Relaxed structures from a DFT study of CH3CH2C adsorbed on Si-terminated PtSi(011) (axes b < a < c)

They can include metastable forms and reference structures, such as a clean host or a free molecule. Learned potentials proposed many of the starting structures, and made any amorphous part.

A slab (C3H5Pt48Si48), relaxed in rev-vdW-DF2 with the first 48 atoms held:
104
Lattice="13.2958 0 0 -5.9615 11.8844 0 0 0 25" pbc="T T F"
Si 6.135 1.099 6
Si 12.101 1.52 6
Si 1.321 4.07 6
Si 7.286 4.491 6
Si -3.494 7.041 6
Si 2.472 7.462 6
Si 4.988 10.012 6
Si -2.342 10.433 6
Pt 3.877 0.831 6.859
Pt 8.06 2.352 6.859
Pt -0.938 3.802 6.859
Pt 3.245 5.323 6.859
Pt 7.544 6.773 6.859
Pt -1.569 8.294 6.859
Pt 2.729 9.744 6.859
Pt 6.912 11.265 6.859
Pt 10.164 0.376 7.21
Pt 1.167 1.826 7.21
Pt 5.35 3.347 7.21
Pt 9.648 4.797 7.21
Pt 0.535 6.318 7.21
Pt 4.834 7.768 7.21
Pt -4.279 9.289 7.21
Pt 0.019 10.739 7.21
Si 7.906 0.108 8.069
Si 10.422 2.658 8.069
Si 3.091 3.079 8.069
Si 5.607 5.629 8.069
Si -1.723 6.051 8.069
Si 0.793 8.601 8.069
Si 6.758 9.022 8.069
Si -4.021 11.572 8.069
Si 4.608 0.151 9.099
Si 7.124 2.701 9.099
Si -0.206 3.122 9.099
Si 2.31 5.672 9.099
Si 8.275 6.093 9.099
Si -2.505 8.643 9.099
Si 3.461 9.065 9.099
Si 5.977 11.615 9.099
Pt 0.567 0.984 9.958
Pt 4.866 2.433 9.958
Pt 9.049 3.955 9.958
Pt 0.051 5.405 9.958
Pt 4.234 6.926 9.958
Pt 8.533 8.376 9.958
Pt -0.58 9.897 9.958
Pt 3.719 11.347 9.958
Pt 6.959 0.458 10.237
Pt -2.68 6.385 10.243
Pt 1.569 7.952 10.235
Pt 11.172 1.962 10.259
Pt 2.131 3.424 10.261
Pt 6.365 4.945 10.269
Pt 5.802 9.386 10.27
Pt -3.265 10.883 10.261
Si -0.755 7.664 11.041
Si 2.841 1.286 11.12
Si 8.932 1.637 11.119
Si 4.134 4.603 11.108
Si 6.508 7.248 11.13
Si 7.793 10.56 11.12
Si -1.966 4.243 11.157
Si 1.667 10.22 11.21
Si 3.252 7.157 12.247
Si -0.474 1.22 12.308
Si 5.518 1.685 12.284
Si 8.06 4.221 12.29
Si 0.734 4.457 12.252
Si 9.189 7.589 12.281
Si 4.301 10.523 12.322
Si -1.531 10.132 12.401
Pt 0.901 6.773 12.676
Pt 10.498 0.96 13.049
Pt -3.933 9.912 13.022
Pt 0.372 11.45 13.005
Pt 1.535 2.364 13.085
Pt 5.739 3.963 13.067
Pt 10.053 5.393 13.05
Pt 5.162 8.368 13.067
Pt 3.563 0.43 13.204
Pt 7.848 1.966 13.213
Pt 3.039 4.826 13.182
Pt 7.24 6.383 13.211
Pt -1.822 7.881 13.151
Pt 6.639 10.802 13.188
Pt -1.227 3.409 13.314
Pt 2.306 9.338 13.348
Si -0.926 5.796 14.086
Si 7.47 8.668 14.146
Si 2.56 11.644 14.128
Si 1.271 0.126 14.184
Si 3.834 2.697 14.182
Si 9.769 3.168 14.171
Si 4.941 6.11 14.164
Si 0.389 8.209 14.483
C -0.802 7.12 15.401
H -2.654 9.09 16.141
H -2.418 6.645 16.718
C -1.534 7.307 16.691
C -1.964 8.757 16.933
H -1.092 9.432 16.922
H -0.874 6.974 17.514
H -2.467 8.864 17.904

A slab (C3H5Pt48Si48), relaxed in rev-vdW-DF2 with the first 48 atoms held:
104
Lattice="13.2958 0 0 -5.9615 11.8844 0 0 0 25" pbc="T T F"
Si 6.135 1.099 6
Si 12.101 1.52 6
Si 1.321 4.07 6
Si 7.286 4.491 6
Si -3.494 7.041 6
Si 2.472 7.462 6
Si 4.988 10.012 6
Si -2.342 10.433 6
Pt 3.877 0.831 6.859
Pt 8.06 2.352 6.859
Pt -0.938 3.802 6.859
Pt 3.245 5.323 6.859
Pt 7.544 6.773 6.859
Pt -1.569 8.294 6.859
Pt 2.729 9.744 6.859
Pt 6.912 11.265 6.859
Pt 10.164 0.376 7.21
Pt 1.167 1.826 7.21
Pt 5.35 3.347 7.21
Pt 9.648 4.797 7.21
Pt 0.535 6.318 7.21
Pt 4.834 7.768 7.21
Pt -4.279 9.289 7.21
Pt 0.019 10.739 7.21
Si 7.906 0.108 8.069
Si 10.422 2.658 8.069
Si 3.091 3.079 8.069
Si 5.607 5.629 8.069
Si -1.723 6.051 8.069
Si 0.793 8.601 8.069
Si 6.758 9.022 8.069
Si -4.021 11.572 8.069
Si 4.608 0.151 9.099
Si 7.124 2.701 9.099
Si -0.206 3.122 9.099
Si 2.31 5.672 9.099
Si 8.275 6.093 9.099
Si -2.505 8.643 9.099
Si 3.461 9.065 9.099
Si 5.977 11.615 9.099
Pt 0.567 0.984 9.958
Pt 4.866 2.433 9.958
Pt 9.049 3.955 9.958
Pt 0.051 5.405 9.958
Pt 4.234 6.926 9.958
Pt 8.533 8.376 9.958
Pt -0.58 9.897 9.958
Pt 3.719 11.347 9.958
Pt 5.819 9.37 10.231
Pt 6.942 0.46 10.258
Pt 11.184 1.972 10.266
Pt 2.139 3.436 10.267
Pt 6.365 4.944 10.269
Pt -2.678 6.412 10.267
Pt 1.546 7.914 10.254
Pt -3.268 10.885 10.266
Si 2.846 1.292 11.14
Si 8.954 1.633 11.088
Si -1.97 4.274 11.132
Si 4.098 4.673 11.098
Si -0.696 7.596 11.112
Si 1.693 10.206 11.116
Si 7.789 10.552 11.115
Si 6.482 7.237 11.197
Si 5.57 1.571 12.247
Si -0.401 1.249 12.284
Si 8.111 4.208 12.261
Si 0.694 4.619 12.264
Si 9.122 7.562 12.341
Si -1.606 10.153 12.297
Si 4.37 10.61 12.281
Si 3.262 7.186 12.377
Pt 5.842 3.862 12.851
Pt 0.873 6.954 13.005
Pt 5.184 8.494 12.971
Pt -3.922 9.902 13.045
Pt 10.587 0.987 13.066
Pt 1.552 2.425 13.09
Pt 10.024 5.411 13.062
Pt 0.381 11.317 13.064
Pt 7.902 1.838 13.168
Pt -1.214 3.413 13.215
Pt 2.972 4.923 13.162
Pt -1.833 7.857 13.187
Pt 2.404 9.363 13.207
Pt 6.717 10.878 13.212
Pt 3.607 0.484 13.272
Pt 7.123 6.388 13.324
Si 3.828 2.848 14.113
Si 9.792 3.134 14.143
Si -0.987 5.717 14.149
Si 7.373 8.678 14.112
Si 1.312 0.188 14.174
Si 0.122 9.071 14.174
Si 2.698 11.615 14.189
Si 4.999 5.426 14.511
C 5.143 3.652 15.163
H 6.521 2.14 15.797
H 7.756 4.383 15.93
C 6.044 3.055 16.2
C 7.104 4.016 16.738
H 5.406 2.701 17.032
H 6.635 4.891 17.213
H 7.74 3.519 17.485

A slab (C3H5Pt48Si48), relaxed in rev-vdW-DF2 with the first 48 atoms held:
104
Lattice="13.2958 0 0 -5.9615 11.8844 0 0 0 25" pbc="T T F"
Si 6.135 1.099 6
Si 12.101 1.52 6
Si 1.321 4.07 6
Si 7.286 4.491 6
Si -3.494 7.041 6
Si 2.472 7.462 6
Si 4.988 10.012 6
Si -2.342 10.433 6
Pt 3.877 0.831 6.859
Pt 8.06 2.352 6.859
Pt -0.938 3.802 6.859
Pt 3.245 5.323 6.859
Pt 7.544 6.773 6.859
Pt -1.569 8.294 6.859
Pt 2.729 9.744 6.859
Pt 6.912 11.265 6.859
Pt 10.164 0.376 7.21
Pt 1.167 1.826 7.21
Pt 5.35 3.347 7.21
Pt 9.648 4.797 7.21
Pt 0.535 6.318 7.21
Pt 4.834 7.768 7.21
Pt -4.279 9.289 7.21
Pt 0.019 10.739 7.21
Si 7.906 0.108 8.069
Si 10.422 2.658 8.069
Si 3.091 3.079 8.069
Si 5.607 5.629 8.069
Si -1.723 6.051 8.069
Si 0.793 8.601 8.069
Si 6.758 9.022 8.069
Si -4.021 11.572 8.069
Si 4.608 0.151 9.099
Si 7.124 2.701 9.099
Si -0.206 3.122 9.099
Si 2.31 5.672 9.099
Si 8.275 6.093 9.099
Si -2.505 8.643 9.099
Si 3.461 9.065 9.099
Si 5.977 11.615 9.099
Pt 0.567 0.984 9.958
Pt 4.866 2.433 9.958
Pt 9.049 3.955 9.958
Pt 0.051 5.405 9.958
Pt 4.234 6.926 9.958
Pt 8.533 8.376 9.958
Pt -0.58 9.897 9.958
Pt 3.719 11.347 9.958
Pt 2.134 3.415 10.242
Pt 6.383 4.982 10.234
Pt 5.812 9.371 10.236
Pt 6.945 0.453 10.261
Pt 11.179 1.974 10.269
Pt -2.679 6.415 10.27
Pt 1.549 7.911 10.261
Pt -3.271 10.876 10.26
Si 4.059 4.694 11.042
Si 8.948 1.632 11.108
Si -1.974 4.278 11.13
Si -0.688 7.588 11.12
Si 1.694 10.199 11.12
Si 7.784 10.551 11.117
Si 2.849 1.273 11.155
Si 6.48 7.249 11.21
Si 8.065 4.186 12.247
Si -0.422 1.25 12.29
Si 5.548 1.485 12.252
Si 0.707 4.616 12.281
Si 9.115 7.55 12.322
Si -1.62 10.133 12.308
Si 4.37 10.599 12.284
Si 3.285 7.16 12.404
Pt 5.714 3.801 12.672
Pt 1.572 2.42 13.044
Pt 0.883 6.938 13.023
Pt 5.187 8.481 13.002
Pt -3.944 9.872 13.047
Pt 10.552 0.992 13.068
Pt 9.976 5.396 13.066
Pt 0.387 11.276 13.086
Pt 7.853 1.854 13.181
Pt -1.243 3.41 13.21
Pt 2.995 4.908 13.154
Pt -1.842 7.829 13.187
Pt 2.415 9.342 13.204
Pt 6.701 10.879 13.21
Pt 3.589 0.438 13.313
Pt 7.121 6.366 13.347
Si 3.89 2.826 14.094
Si -1.013 5.696 14.146
Si 7.374 8.672 14.127
Si 1.289 0.193 14.169
Si 9.754 3.139 14.165
Si 0.124 9.037 14.182
Si 2.686 11.611 14.181
Si 5.202 5.233 14.481
C 4.062 4.125 15.432
H 1.335 3.918 16.149
H 2.178 2.452 16.7
C 3.397 4.261 16.766
C 2.058 3.531 16.885
H 3.266 5.331 17.006
H 4.098 3.869 17.529
H 1.631 3.656 17.89

A slab (C3H5Pt48Si48), relaxed in rev-vdW-DF2 with the first 48 atoms held:
104
Lattice="13.2958 0 0 -5.9615 11.8844 0 0 0 25" pbc="T T F"
Si 6.135 1.099 6
Si 12.101 1.52 6
Si 1.321 4.07 6
Si 7.286 4.491 6
Si -3.494 7.041 6
Si 2.472 7.462 6
Si 4.988 10.012 6
Si -2.342 10.433 6
Pt 3.877 0.831 6.859
Pt 8.06 2.352 6.859
Pt -0.938 3.802 6.859
Pt 3.245 5.323 6.859
Pt 7.544 6.773 6.859
Pt -1.569 8.294 6.859
Pt 2.729 9.744 6.859
Pt 6.912 11.265 6.859
Pt 10.164 0.376 7.21
Pt 1.167 1.826 7.21
Pt 5.35 3.347 7.21
Pt 9.648 4.797 7.21
Pt 0.535 6.318 7.21
Pt 4.834 7.768 7.21
Pt -4.279 9.289 7.21
Pt 0.019 10.739 7.21
Si 7.906 0.108 8.069
Si 10.422 2.658 8.069
Si 3.091 3.079 8.069
Si 5.607 5.629 8.069
Si -1.723 6.051 8.069
Si 0.793 8.601 8.069
Si 6.758 9.022 8.069
Si -4.021 11.572 8.069
Si 4.608 0.151 9.099
Si 7.124 2.701 9.099
Si -0.206 3.122 9.099
Si 2.31 5.672 9.099
Si 8.275 6.093 9.099
Si -2.505 8.643 9.099
Si 3.461 9.065 9.099
Si 5.977 11.615 9.099
Pt 0.567 0.984 9.958
Pt 4.866 2.433 9.958
Pt 9.049 3.955 9.958
Pt 0.051 5.405 9.958
Pt 4.234 6.926 9.958
Pt 8.533 8.376 9.958
Pt -0.58 9.897 9.958
Pt 3.719 11.347 9.958
Pt 6.978 0.512 10.235
Pt 11.158 1.969 10.237
Pt 1.521 7.895 10.243
Pt 2.14 3.45 10.269
Pt 6.362 4.938 10.27
Pt -2.682 6.409 10.259
Pt 5.804 9.389 10.261
Pt -3.283 10.868 10.261
Si 1.801 10.19 11.04
Si 2.834 1.303 11.108
Si -1.968 4.261 11.119
Si 4.135 4.61 11.13
Si 6.519 7.244 11.12
Si 7.784 10.544 11.12
Si 8.962 1.615 11.21
Si -0.714 7.573 11.156
Si 5.513 1.659 12.247
Si -0.395 1.231 12.284
Si 8.051 4.105 12.322
Si 0.733 4.64 12.29
Si 3.236 7.159 12.28
Si 9.211 7.551 12.308
Si -1.733 10.082 12.252
Si 4.354 10.603 12.401
Pt 0.263 11.27 12.676
Pt 10.642 1.01 13.005
Pt 10.02 5.357 13.049
Pt 5.234 8.357 13.022
Pt 1.542 2.449 13.067
Pt 5.739 3.909 13.066
Pt 0.886 6.947 13.051
Pt 2.472 9.333 13.15
Pt -3.963 9.859 13.085
Pt 3.524 0.423 13.182
Pt -1.189 3.44 13.213
Pt 3.033 4.877 13.211
Pt 7.252 6.321 13.187
Pt 6.694 10.805 13.204
Pt 7.886 1.791 13.348
Pt -1.791 7.859 13.315
Si 9.833 3.052 14.129
Si 4.972 6.107 14.146
Si 0.207 9.198 14.085
Si 1.266 0.18 14.181
Si 3.82 2.699 14.165
Si -0.976 5.695 14.171
Si 7.45 8.62 14.184
Si 1.774 11.455 14.484
C 1.329 9.906 15.404
H 3.918 9.127 16.16
H 1.62 8.251 16.727
C 1.819 9.337 16.698
C 3.307 9.599 16.946
H 3.523 10.68 16.936
H 1.223 9.782 17.517
H 3.622 9.198 17.921
